Relaxed structures from a DFT study of the etch step (*Ge)GeF3 + HF(g) + H2O(g) → *GeH + GeF4(g) + H2O(g) (HF breaking the last Ge-Ge back bond, with H2O as the proton's relay; once the site has reacted with 2 HF) on Ge(100)-(2×1), with one H on each dimer atom

They can include metastable forms, forms that only their symmetry keeps from distorting, and reference structures, such as a clean host or a free molecule. Many lattices were held, and may come from another functional. Learned potentials proposed many of the starting structures, and made any amorphous part.

A slab (4 F, 56 Ge, 28 H and 1 O atoms), relaxed in r2SCAN+rVV10 with the first 32 atoms held:
89
Lattice="11.3135 0 0 0 11.3135 0 0 0 27.5" pbc="T T F"
H 3.677 0.849 6.007
H 9.331 0.846 6
H 4.808 1.98 6.007
H 10.467 1.982 6
H 0.846 3.674 6
H 6.505 3.677 6.007
H 1.982 4.811 6
H 7.637 4.808 6.007
H 3.674 6.503 6
H 9.334 6.505 6.007
H 4.811 7.639 6
H 10.465 7.637 6.007
H 0.849 9.334 6.007
H 6.503 9.331 6
H 1.98 10.465 6.007
H 7.639 10.467 6
Ge 2.828 0 6.937
Ge 8.485 0 6.937
Ge 0 2.828 6.937
Ge 5.657 2.828 6.937
Ge 2.828 5.657 6.937
Ge 8.485 5.657 6.937
Ge 0 8.485 6.937
Ge 5.657 8.485 6.937
Ge 1.414 1.414 8.352
Ge 7.071 1.414 8.352
Ge 4.243 4.243 8.352
Ge 9.899 4.243 8.352
Ge 1.414 7.071 8.352
Ge 7.071 7.071 8.352
Ge 4.243 9.899 8.352
Ge 9.899 9.899 8.352
Ge 0.025 5.637 9.746
Ge 5.669 0.007 9.776
Ge 11.287 0.022 9.761
Ge 2.833 2.845 9.77
Ge 8.503 2.797 9.767
Ge 5.628 5.679 9.764
Ge 2.851 8.454 9.761
Ge 8.465 8.498 9.764
Ge 7.075 4.254 11.095
Ge 9.918 7.062 11.089
Ge 1.418 9.898 11.077
Ge 4.276 1.466 11.172
Ge 1.417 4.237 11.222
Ge 7.053 9.897 11.233
Ge 9.888 1.404 11.268
Ge 4.24 7.062 11.271
Ge 8.525 5.622 12.447
Ge 2.834 11.3 12.447
Ge 11.309 8.494 12.456
Ge 5.737 2.893 12.592
Ge 0.021 2.832 12.679
Ge 2.77 5.671 12.715
Ge 5.638 8.507 12.707
Ge 8.445 11.292 12.714
Ge 7.227 7.056 13.904
Ge 1.435 1.278 13.966
Ge 9.869 4.293 14.001
Ge 1.312 7.174 14.035
Ge 9.939 9.798 14.011
Ge 4.139 9.971 14.026
Ge 7.021 1.461 14.102
Ge 4.136 4.08 14.055
H 6.47 5.938 14.681
Ge 5.101 0.497 15.311
Ge 3.252 2.173 15.298
Ge 10.787 6.168 15.287
Ge 9.016 7.93 15.296
Ge 2.27 9.033 15.301
Ge 0.476 10.766 15.26
Ge 8.506 2.87 15.43
F 4.504 7.228 15.564
Ge 4.802 5.534 15.937
H 9.47 1.946 16.207
H 7.741 3.743 16.431
H 2.796 2.578 16.715
H 11.18 5.782 16.731
H 8.58 8.313 16.725
H 0.094 11.206 16.692
H 5.438 0.088 16.758
H 2.597 8.698 16.768
F 5.483 2.972 17.134
F 3.458 5.371 17.101
F 6.078 5.696 17.102
H 5.031 3.209 17.974
H 3.805 4.493 18.598
O 4.218 3.766 19.104
H 3.496 3.181 19.353

A slab (4 F, 56 Ge, 28 H and 1 O atoms), relaxed in r2SCAN+rVV10 with the first 32 atoms held:
89
Lattice="11.3135 0 0 0 11.3135 0 0 0 27.5" pbc="T T F"
H 3.677 0.849 6.007
H 9.331 0.846 6
H 4.808 1.98 6.007
H 10.467 1.982 6
H 0.846 3.674 6
H 6.505 3.677 6.007
H 1.982 4.811 6
H 7.637 4.808 6.007
H 3.674 6.503 6
H 9.334 6.505 6.007
H 4.811 7.639 6
H 10.465 7.637 6.007
H 0.849 9.334 6.007
H 6.503 9.331 6
H 1.98 10.465 6.007
H 7.639 10.467 6
Ge 2.828 0 6.937
Ge 8.485 0 6.937
Ge 0 2.828 6.937
Ge 5.657 2.828 6.937
Ge 2.828 5.657 6.937
Ge 8.485 5.657 6.937
Ge 0 8.485 6.937
Ge 5.657 8.485 6.937
Ge 1.414 1.414 8.352
Ge 7.071 1.414 8.352
Ge 4.243 4.243 8.352
Ge 9.899 4.243 8.352
Ge 1.414 7.071 8.352
Ge 7.071 7.071 8.352
Ge 4.243 9.899 8.352
Ge 9.899 9.899 8.352
Ge 5.671 0.001 9.754
Ge 11.287 0.025 9.764
Ge 2.83 2.845 9.767
Ge 8.509 2.801 9.769
Ge 0.018 5.635 9.761
Ge 5.63 5.681 9.765
Ge 2.853 8.456 9.761
Ge 8.466 8.49 9.764
Ge 4.271 1.434 11.138
Ge 7.056 4.235 11.097
Ge 9.888 7.048 11.123
Ge 1.417 9.898 11.079
Ge 1.435 4.25 11.23
Ge 7.071 9.917 11.211
Ge 9.897 1.416 11.275
Ge 4.242 7.065 11.272
Ge 2.824 0.002 12.451
Ge 5.71 2.842 12.549
Ge 8.47 5.59 12.504
Ge 11.311 8.489 12.451
Ge 0.028 2.858 12.687
Ge 2.799 5.671 12.734
Ge 5.614 8.572 12.675
Ge 8.452 11.298 12.709
Ge 7.288 7.232 13.872
Ge 1.47 1.327 13.988
Ge 4.175 4.058 14.015
Ge 9.864 4.297 14.047
Ge 1.321 7.176 14.026
Ge 9.996 9.849 13.995
Ge 4.141 10.008 14.036
Ge 7.006 1.446 14.09
H 6.405 6.285 14.842
H 5.138 4.76 15.06
F 4.196 6.975 15.237
Ge 3.297 2.215 15.328
Ge 10.797 6.191 15.299
Ge 9.087 8.009 15.307
Ge 2.283 9.032 15.291
Ge 0.526 10.798 15.264
Ge 5.112 0.508 15.353
Ge 8.66 2.669 15.405
H 9.733 1.614 15.765
Ge 5.427 6.303 16.317
H 2.822 2.643 16.73
H 8.16 3.259 16.725
H 11.178 5.822 16.75
H 8.598 8.38 16.716
H 0.121 11.2 16.7
H 5.465 0.056 16.778
H 2.631 8.682 16.75
F 6.809 5.347 16.872
F 5.9 7.817 16.996
H 6.21 3.583 17.34
O 5.553 2.877 17.417
F 4.291 5.583 17.409
H 4.813 3.325 17.843

A slab (4 F, 56 Ge, 28 H and 1 O atoms), relaxed in r2SCAN+rVV10 with the first 32 atoms held:
89
Lattice="11.3135 0 0 0 11.3135 0 0 0 27.5" pbc="T T F"
H 3.677 0.849 6.007
H 9.331 0.846 6
H 4.808 1.98 6.007
H 10.467 1.982 6
H 0.846 3.674 6
H 6.505 3.677 6.007
H 1.982 4.811 6
H 7.637 4.808 6.007
H 3.674 6.503 6
H 9.334 6.505 6.007
H 4.811 7.639 6
H 10.465 7.637 6.007
H 0.849 9.334 6.007
H 6.503 9.331 6
H 1.98 10.465 6.007
H 7.639 10.467 6
Ge 2.828 0 6.937
Ge 8.485 0 6.937
Ge 0 2.828 6.937
Ge 5.657 2.828 6.937
Ge 2.828 5.657 6.937
Ge 8.485 5.657 6.937
Ge 0 8.485 6.937
Ge 5.657 8.485 6.937
Ge 1.414 1.414 8.352
Ge 7.071 1.414 8.352
Ge 4.243 4.243 8.352
Ge 9.899 4.243 8.352
Ge 1.414 7.071 8.352
Ge 7.071 7.071 8.352
Ge 4.243 9.899 8.352
Ge 9.899 9.899 8.352
Ge 0.014 5.639 9.747
Ge 5.67 0.003 9.779
Ge 11.29 0.025 9.761
Ge 2.825 2.846 9.769
Ge 8.511 2.797 9.763
Ge 5.629 5.682 9.761
Ge 2.85 8.46 9.761
Ge 8.467 8.492 9.765
Ge 7.09 4.265 11.081
Ge 9.911 7.058 11.105
Ge 1.422 9.905 11.083
Ge 4.269 1.464 11.165
Ge 1.39 4.228 11.217
Ge 7.054 9.884 11.236
Ge 9.902 1.412 11.269
Ge 4.237 7.066 11.266
Ge 8.527 5.606 12.476
Ge 0.004 8.495 12.455
Ge 2.836 11.309 12.464
Ge 5.745 2.9 12.551
Ge 0.019 2.835 12.718
Ge 2.738 5.679 12.679
Ge 5.642 8.49 12.72
Ge 8.463 11.287 12.689
Ge 7.231 7.047 13.934
Ge 1.457 1.293 14.007
Ge 7.032 1.461 14.042
Ge 4.128 4.101 13.985
Ge 1.307 7.17 14.042
Ge 9.962 9.818 14.001
Ge 4.144 9.963 14.032
Ge 9.863 4.287 14.058
H 6.509 5.956 14.789
Ge 5.141 0.503 15.271
Ge 3.311 2.196 15.287
Ge 10.778 6.186 15.308
Ge 9.03 7.963 15.285
Ge 2.274 9.028 15.31
Ge 0.49 10.775 15.28
Ge 8.454 2.853 15.437
Ge 4.656 5.56 15.894
F 4.759 7.307 15.855
H 9.324 1.917 16.29
F 0.332 3.084 16.411
H 7.575 3.708 16.366
H 5.507 0.141 16.729
H 3.02 2.618 16.741
H 8.59 8.355 16.711
H 0.097 11.183 16.716
F 3.109 5.531 16.784
H 11.151 5.868 16.768
H 2.608 8.678 16.771
H 0.712 3.513 17.199
F 5.71 5.137 17.208
H 2.071 4.77 17.918
O 1.357 4.263 18.352
H 1.79 3.697 18.999

A slab (4 F, 56 Ge, 28 H and 1 O atoms), relaxed in r2SCAN+rVV10 with the first 32 atoms held:
89
Lattice="11.3135 0 0 0 11.3135 0 0 0 27.5" pbc="T T F"
H 3.677 0.849 6.007
H 9.331 0.846 6
H 4.808 1.98 6.007
H 10.467 1.982 6
H 0.846 3.674 6
H 6.505 3.677 6.007
H 1.982 4.811 6
H 7.637 4.808 6.007
H 3.674 6.503 6
H 9.334 6.505 6.007
H 4.811 7.639 6
H 10.465 7.637 6.007
H 0.849 9.334 6.007
H 6.503 9.331 6
H 1.98 10.465 6.007
H 7.639 10.467 6
Ge 2.828 0 6.937
Ge 8.485 0 6.937
Ge 0 2.828 6.937
Ge 5.657 2.828 6.937
Ge 2.828 5.657 6.937
Ge 8.485 5.657 6.937
Ge 0 8.485 6.937
Ge 5.657 8.485 6.937
Ge 1.414 1.414 8.352
Ge 7.071 1.414 8.352
Ge 4.243 4.243 8.352
Ge 9.899 4.243 8.352
Ge 1.414 7.071 8.352
Ge 7.071 7.071 8.352
Ge 4.243 9.899 8.352
Ge 9.899 9.899 8.352
Ge 5.664 0.019 9.753
Ge 11.289 0.025 9.763
Ge 2.829 2.847 9.776
Ge 8.507 2.8 9.766
Ge 0.027 5.633 9.766
Ge 5.624 5.678 9.763
Ge 2.845 8.451 9.757
Ge 8.475 8.484 9.759
Ge 7.06 4.242 11.09
Ge 9.893 7.036 11.123
Ge 1.409 9.886 11.078
Ge 4.265 1.445 11.162
Ge 7.078 9.934 11.174
Ge 9.914 1.432 11.269
Ge 1.432 4.241 11.258
Ge 4.233 7.062 11.267
Ge 2.815 11.299 12.448
Ge 8.466 5.597 12.493
Ge 11.308 8.476 12.462
Ge 5.734 2.854 12.569
Ge 5.639 8.571 12.605
Ge 0.017 2.863 12.73
Ge 8.481 11.291 12.669
Ge 2.8 5.668 12.772
Ge 7.168 7.15 13.842
Ge 1.45 1.286 13.991
Ge 7.044 1.419 14.05
Ge 9.951 9.813 13.993
Ge 4.146 9.954 13.991
Ge 4.185 4.032 14.083
Ge 9.825 4.3 14.072
Ge 1.283 7.148 14.067
H 6.127 6.255 14.575
Ge 5.153 0.45 15.273
Ge 3.301 2.11 15.319
Ge 10.692 6.218 15.318
Ge 8.948 7.991 15.266
Ge 2.279 9.017 15.285
Ge 0.492 10.762 15.264
Ge 8.6 2.689 15.433
H 9.643 1.665 15.926
F 0.767 3.639 16.114
Ge 5.208 5.157 16.052
F 4.309 6.625 16.414
H 5.525 0.041 16.715
H 7.912 3.304 16.658
H 1.282 4.196 16.737
F 6.799 5.486 16.682
H 8.492 8.396 16.681
H 2.646 8.697 16.749
H 0.123 11.161 16.709
H 2.96 2.408 16.783
H 11.001 5.954 16.803
H 2.301 5.933 17.323
F 4.683 4.228 17.473
O 2.103 5.049 17.66
H 2.983 4.657 17.812

A slab (4 F, 56 Ge, 28 H and 1 O atoms), relaxed in r2SCAN+rVV10 with the first 32 atoms held:
89
Lattice="11.3135 0 0 0 11.3135 0 0 0 27.5" pbc="T T F"
H 3.677 0.849 6.007
H 9.331 0.846 6
H 4.808 1.98 6.007
H 10.467 1.982 6
H 0.846 3.674 6
H 6.505 3.677 6.007
H 1.982 4.811 6
H 7.637 4.808 6.007
H 3.674 6.503 6
H 9.334 6.505 6.007
H 4.811 7.639 6
H 10.465 7.637 6.007
H 0.849 9.334 6.007
H 6.503 9.331 6
H 1.98 10.465 6.007
H 7.639 10.467 6
Ge 2.828 0 6.937
Ge 8.485 0 6.937
Ge 0 2.828 6.937
Ge 5.657 2.828 6.937
Ge 2.828 5.657 6.937
Ge 8.485 5.657 6.937
Ge 0 8.485 6.937
Ge 5.657 8.485 6.937
Ge 1.414 1.414 8.352
Ge 7.071 1.414 8.352
Ge 4.243 4.243 8.352
Ge 9.899 4.243 8.352
Ge 1.414 7.071 8.352
Ge 7.071 7.071 8.352
Ge 4.243 9.899 8.352
Ge 9.899 9.899 8.352
Ge 0.025 5.636 9.746
Ge 5.669 0.007 9.777
Ge 11.287 0.021 9.761
Ge 2.833 2.846 9.769
Ge 8.501 2.797 9.766
Ge 5.627 5.68 9.765
Ge 2.851 8.453 9.76
Ge 8.464 8.501 9.762
Ge 7.073 4.252 11.094
Ge 9.915 7.063 11.085
Ge 1.417 9.896 11.076
Ge 4.274 1.464 11.172
Ge 1.42 4.239 11.222
Ge 7.051 9.894 11.236
Ge 9.886 1.403 11.265
Ge 4.238 7.062 11.273
Ge 8.52 5.626 12.442
Ge 2.835 11.296 12.447
Ge 11.31 8.49 12.453
Ge 5.733 2.893 12.591
Ge 0.028 2.825 12.672
Ge 2.774 5.668 12.72
Ge 5.638 8.503 12.71
Ge 8.449 11.287 12.712
Ge 7.216 7.045 13.91
Ge 1.436 1.272 13.964
Ge 9.881 4.299 13.982
Ge 1.314 7.175 14.037
Ge 9.943 9.794 14.008
Ge 4.141 9.969 14.03
Ge 7.01 1.449 14.094
Ge 4.132 4.069 14.062
H 6.46 5.935 14.686
Ge 5.091 0.5 15.317
Ge 3.236 2.171 15.31
Ge 10.785 6.169 15.284
Ge 9.011 7.928 15.287
Ge 2.269 9.032 15.306
Ge 0.475 10.764 15.259
Ge 8.495 2.886 15.392
F 4.45 7.189 15.565
Ge 4.713 5.498 15.992
H 9.419 2.009 16.269
H 7.709 3.81 16.338
H 2.795 2.58 16.723
H 11.156 5.776 16.731
H 8.584 8.309 16.72
H 0.088 11.208 16.689
H 5.444 0.095 16.762
H 2.589 8.702 16.775
F 5.406 3.035 17.11
F 3.424 5.33 17.15
F 6.057 5.77 17.106
H 5.911 3.319 17.905
H 6.596 4.875 18.603
H 7.591 3.769 19.015
O 6.655 3.994 19.013

A slab (4 F, 56 Ge, 28 H and 1 O atoms), relaxed in r2SCAN+rVV10 with the first 32 atoms held:
89
Lattice="11.3135 0 0 0 11.3135 0 0 0 27.5" pbc="T T F"
H 3.677 0.849 6.007
H 9.331 0.846 6
H 4.808 1.98 6.007
H 10.467 1.982 6
H 0.846 3.674 6
H 6.505 3.677 6.007
H 1.982 4.811 6
H 7.637 4.808 6.007
H 3.674 6.503 6
H 9.334 6.505 6.007
H 4.811 7.639 6
H 10.465 7.637 6.007
H 0.849 9.334 6.007
H 6.503 9.331 6
H 1.98 10.465 6.007
H 7.639 10.467 6
Ge 2.828 0 6.937
Ge 8.485 0 6.937
Ge 0 2.828 6.937
Ge 5.657 2.828 6.937
Ge 2.828 5.657 6.937
Ge 8.485 5.657 6.937
Ge 0 8.485 6.937
Ge 5.657 8.485 6.937
Ge 1.414 1.414 8.352
Ge 7.071 1.414 8.352
Ge 4.243 4.243 8.352
Ge 9.899 4.243 8.352
Ge 1.414 7.071 8.352
Ge 7.071 7.071 8.352
Ge 4.243 9.899 8.352
Ge 9.899 9.899 8.352
Ge 0.013 5.64 9.745
Ge 5.67 0.002 9.778
Ge 11.29 0.024 9.761
Ge 2.826 2.846 9.768
Ge 8.511 2.796 9.763
Ge 5.629 5.682 9.76
Ge 2.849 8.461 9.76
Ge 8.467 8.492 9.765
Ge 7.091 4.265 11.079
Ge 9.911 7.058 11.104
Ge 1.419 9.903 11.083
Ge 4.27 1.463 11.162
Ge 1.388 4.228 11.212
Ge 7.055 9.882 11.235
Ge 9.901 1.41 11.268
Ge 4.237 7.066 11.263
Ge 5.744 2.899 12.547
Ge 8.527 5.605 12.473
Ge 0 8.495 12.457
Ge 2.837 11.306 12.459
Ge 0.02 2.834 12.713
Ge 2.735 5.678 12.673
Ge 5.644 8.486 12.718
Ge 8.462 11.285 12.688
Ge 7.229 7.04 13.934
Ge 1.457 1.289 13.998
Ge 7.03 1.46 14.037
Ge 4.119 4.094 13.973
Ge 1.304 7.167 14.04
Ge 9.958 9.815 14.006
Ge 4.145 9.958 14.027
Ge 9.866 4.286 14.05
H 6.506 5.948 14.788
Ge 5.141 0.498 15.265
Ge 3.309 2.189 15.281
Ge 10.78 6.18 15.307
Ge 9.029 7.955 15.285
Ge 2.274 9.025 15.305
Ge 0.491 10.774 15.275
Ge 8.48 2.827 15.427
Ge 4.64 5.546 15.889
F 4.752 7.293 15.855
H 9.372 1.861 16.222
F 0.33 3.1 16.397
H 7.632 3.652 16.41
H 5.51 0.137 16.722
H 3.016 2.615 16.733
H 8.591 8.344 16.712
H 0.103 11.189 16.711
F 3.087 5.527 16.772
H 11.154 5.866 16.767
H 2.61 8.677 16.766
H 0.709 3.52 17.193
F 5.685 5.108 17.204
H 2.062 4.768 17.919
O 1.351 4.257 18.351
H 1.784 3.687 18.994

A slab (55 Ge and 26 H atoms), relaxed in r2SCAN+rVV10 with the first 32 atoms held:
81
Lattice="11.3135 0 0 0 11.3135 0 0 0 27.5" pbc="T T F"
H 3.677 0.849 6.007
H 9.331 0.846 6
H 4.808 1.98 6.007
H 10.467 1.982 6
H 0.846 3.674 6
H 6.505 3.677 6.007
H 1.982 4.811 6
H 7.637 4.808 6.007
H 3.674 6.503 6
H 9.334 6.505 6.007
H 4.811 7.639 6
H 10.465 7.637 6.007
H 0.849 9.334 6.007
H 6.503 9.331 6
H 1.98 10.465 6.007
H 7.639 10.467 6
Ge 2.828 0 6.937
Ge 8.485 0 6.937
Ge 0 2.828 6.937
Ge 5.657 2.828 6.937
Ge 2.828 5.657 6.937
Ge 8.485 5.657 6.937
Ge 0 8.485 6.937
Ge 5.657 8.485 6.937
Ge 1.414 1.414 8.352
Ge 7.071 1.414 8.352
Ge 4.243 4.243 8.352
Ge 9.899 4.243 8.352
Ge 1.414 7.071 8.352
Ge 7.071 7.071 8.352
Ge 4.243 9.899 8.352
Ge 9.899 9.899 8.352
Ge 11.29 0.023 9.76
Ge 2.824 2.845 9.766
Ge 8.508 2.805 9.767
Ge 0.006 5.64 9.761
Ge 5.632 5.682 9.762
Ge 2.856 8.457 9.76
Ge 8.469 8.49 9.766
Ge 5.674 11.308 9.761
Ge 4.272 1.44 11.132
Ge 7.068 4.247 11.093
Ge 9.876 7.043 11.133
Ge 1.417 9.896 11.078
Ge 1.413 4.244 11.223
Ge 7.071 9.901 11.224
Ge 9.9 1.413 11.266
Ge 4.245 7.069 11.269
Ge 0.002 8.484 12.45
Ge 2.831 11.312 12.447
Ge 5.692 2.872 12.523
Ge 8.447 5.622 12.524
Ge 0.023 2.84 12.699
Ge 2.797 5.647 12.699
Ge 5.666 8.517 12.698
Ge 8.474 11.291 12.701
Ge 1.483 1.315 14
Ge 7.012 1.462 14.026
Ge 4.214 4.125 14.011
Ge 9.857 4.303 14.028
Ge 7.188 7.099 14.012
Ge 1.332 7.152 14.008
Ge 9.998 9.829 14.005
Ge 4.162 9.983 14.007
H 5.053 4.958 14.994
H 6.349 6.25 14.992
Ge 5.123 0.523 15.283
Ge 3.321 2.257 15.28
Ge 10.794 6.192 15.285
Ge 9.057 7.99 15.285
Ge 2.304 9.011 15.271
Ge 0.534 10.781 15.27
Ge 8.438 2.879 15.404
H 9.329 1.983 16.291
H 7.572 3.743 16.346
H 5.493 0.137 16.733
H 2.941 2.648 16.726
H 11.184 5.82 16.736
H 8.666 8.371 16.731
H 2.685 8.628 16.72
H 0.15 11.168 16.716
